Relaxed point defects in Ag3Cu3P2S8 (P1)

Each is one defect in a periodic cell, named by the atoms that it adds and removes. Nearby atoms may have rearranged, and its site needn't be the most stable one. Unless it was free, the lattice is the bulk crystal's, which may come from another functional.

One interstitial Mg atom (Ag12Cu12MgP8S32, charge +2), relaxed in HSE06:
65
Lattice="6.2548 -6.305 7.7088 -6.1573 6.4214 7.7005 -6.2678 -6.3091 7.7062" pbc="T T T"
S -0.804 -1.151 2.117
P -0.068 -0.133 3.731
S -0.794 -0.915 5.458
Ag 0.101 -3.283 5.677
Cu -3.094 -0.77 5.678
S -3.76 -3.026 5.785
S 2.552 -3.101 5.991
S -3.747 3.19 6.007
P -3.223 -3.971 7.462
S -3.769 -5.959 7.578
S -3.693 0.244 7.629
S 2.506 -6.005 7.717
P 3.139 -4.042 7.719
P -3.114 2.214 7.697
S -1.177 -4.014 7.779
Ag -6.186 0.168 7.767
S -3.896 -3.18 9.236
S 2.348 -3.074 9.35
S -4.02 3.038 9.355
Cu 0.086 -3.098 9.536
Cu -3.145 -0.962 9.538
Cu 3.122 -7.287 9.562
Cu -6.157 -3.203 9.554
Cu -6.286 3.08 9.649
Mg -2.476 -5.413 9.675
S -7.083 -1.092 9.783
S -0.852 -1.049 9.83
S -0.86 -7.436 9.891
Cu -2.983 -8.086 10.32
S -6.858 -4.499 11.313
S -0.685 -4.504 11.29
P -6.334 -0.146 11.437
S -6.884 1.812 11.429
S -4.204 -6.567 11.477
S 1.986 -6.581 11.47
P -0.049 -6.46 11.538
Ag 3.141 -4.276 11.503
S -4.284 -0.423 11.47
P -0.076 -0.085 11.476
Ag -3.184 1.876 11.55
Ag -2.961 -4.531 12.387
S -7.16 -0.997 13.096
S -0.87 -0.861 13.184
S -0.826 -7.176 13.26
Ag -0.001 -9.593 13.372
Ag -6.199 -3.345 13.38
Ag 0.048 -3.205 13.39
Cu -3.134 -0.618 13.431
Cu -3.135 -7.151 13.511
Cu -9.439 -0.854 13.465
S -3.826 -2.885 13.922
Ag -6.028 0.349 14.816
Ag -6.251 -6.17 15.417
S -3.758 -5.94 15.409
Ag 0.093 0.109 15.372
S -1.102 -10.303 15.491
P -3.156 -3.968 15.521
S -7.371 -3.89 15.507
S -1.126 -3.889 15.499
S -3.89 -3.044 17.193
Cu -3.131 -7.179 17.265
Cu -6.158 -3.206 17.31
S -6.912 -4.446 19.082
S -4.302 -6.695 19.215
Ag -3.138 -4.474 19.164

One interstitial Mg atom (Ag12Cu12MgP8S32, charge +1, atomic moments summing to 0.7 μB), relaxed in HSE06:
65
Lattice="6.2548 -6.305 7.7088 -6.1573 6.4214 7.7005 -6.2678 -6.3091 7.7062" pbc="T T T"
Ag -0.015 -0.033 0.049
S -0.979 -1.183 2.094
P -0.154 -0.179 3.711
S -0.925 -0.928 5.474
Ag 0.092 -3.214 5.688
Cu -3.175 -0.798 5.74
S -3.784 -3.063 5.801
S 2.559 -3.053 5.986
S -3.793 3.209 6.037
P -3.249 -3.989 7.488
S -3.778 -5.975 7.607
S 2.466 -5.984 7.686
P 3.13 -4.03 7.695
S -3.718 0.269 7.672
P -3.13 2.236 7.715
S -1.202 -4.029 7.787
Ag -6.199 0.205 7.82
S -3.923 -3.182 9.248
S 2.343 -3.053 9.32
S -3.991 3.113 9.372
Cu 3.007 -7.32 9.515
Cu 0.086 -3.061 9.471
Cu -6.184 -3.252 9.59
Cu -3.151 -0.979 9.551
Mg -2.465 -5.437 9.741
Cu -6.275 3.121 9.652
S -0.705 -7.422 9.835
S -7.087 -1.105 9.789
S -0.853 -1.032 9.811
Cu -2.822 -8.107 10.331
S -0.565 -4.497 11.247
S -6.995 -4.527 11.297
P -6.339 -0.155 11.442
S -6.862 1.81 11.435
S 2.066 -6.579 11.475
S -3.878 -6.501 11.463
P 0.036 -6.46 11.514
Ag 3.056 -4.22 11.514
S -4.285 -0.414 11.476
P -0.088 -0.095 11.474
Ag -3.227 1.909 11.567
Ag -2.824 -4.457 12.44
S -7.162 -1.028 13.088
S -0.867 -0.857 13.193
S -0.685 -7.175 13.261
Ag -6.176 -3.427 13.309
Ag -0.016 -9.63 13.355
Ag -0.006 -3.226 13.376
Cu -3.129 -0.634 13.436
Cu -2.984 -7.117 13.478
Cu -9.441 -0.848 13.476
S -3.846 -2.886 13.945
Ag -6.065 0.366 14.784
Ag -6.253 -6.166 15.318
S -3.749 -5.964 15.385
S -1.111 -10.306 15.48
P -3.173 -3.99 15.531
S -7.384 -3.872 15.477
S -1.142 -3.885 15.509
S -3.928 -3.098 17.203
Cu -3.132 -7.163 17.266
Cu -6.199 -3.246 17.308
S -6.942 -4.463 19.079
S -4.311 -6.702 19.217
Ag -3.114 -4.485 19.18

One interstitial Mg atom (Ag12Cu12MgP8S32), loosely relaxed in HSE06:
65
Lattice="6.2548 -6.305 7.7088 -6.1573 6.4214 7.7005 -6.2678 -6.3091 7.7062" pbc="T T T"
S -0.855 -1.204 2.158
P -0.115 -0.21 3.79
S -0.899 -0.996 5.502
Ag 0.024 -3.375 5.71
Cu -3.191 -0.883 5.804
S -3.754 -3.163 5.896
S 2.496 -3.288 6.002
S -3.559 3.243 5.983
P -3.19 -4.046 7.638
S 2.515 -6.216 7.693
S -3.792 -6.025 7.692
P 3.081 -4.22 7.733
S -3.68 0.354 7.693
P -2.989 2.304 7.708
S -1.159 -3.997 7.82
Ag -6.135 0.395 8.094
S -4.029 -2.997 9.164
S 2.274 -3.181 9.316
S -3.822 3.312 9.303
Cu -3.128 -7.179 9.602
Cu -6.26 -3.256 9.649
Cu -0.012 -3.17 9.628
Cu -3.093 -0.88 9.596
Cu -6.082 3.088 9.569
Cu 3.053 -7.385 9.656
S -0.812 -1.033 9.839
S -0.83 -7.418 9.872
S -7.074 -1.119 9.893
Ag -3.33 -4.581 10.905
S -6.91 -4.572 11.401
S -0.671 -4.489 11.438
Ag 3.099 -4.332 11.449
S -6.854 1.83 11.361
Ag -3.111 2.011 11.385
P -0.071 -6.441 11.505
S -4.233 -0.239 11.487
P -6.273 -0.109 11.508
P -0.058 -0.108 11.515
S -4.33 -6.847 11.569
S 1.966 -6.611 11.57
Ag -9.314 1.6 11.76
S -3.622 -3.215 12.95
S -0.923 -7.161 13.235
S -7.036 -0.934 13.206
S -0.867 -0.874 13.21
Cu -3.183 -1.015 13.413
Ag 0.009 -9.598 13.497
Mg -2.136 -4.968 13.533
Ag -5.996 -3.336 13.454
Ag 0.251 -3.111 13.499
Cu -9.325 -0.735 13.496
Cu -3.528 -7.326 13.707
Ag -6.126 -6.256 15.293
Ag -6.156 0.143 15.355
Ag 0.076 0.084 15.408
S -3.667 -5.907 15.519
S -7.227 -3.932 15.548
S -1.228 -3.777 15.531
S -1.163 -10.368 15.551
P -3.412 -3.684 15.702
Cu -3.125 -7.23 17.298
Cu -6.116 -3.142 17.422
S -3.839 -3.164 17.645
S -4.298 -6.855 19.244
S -6.85 -4.457 19.154
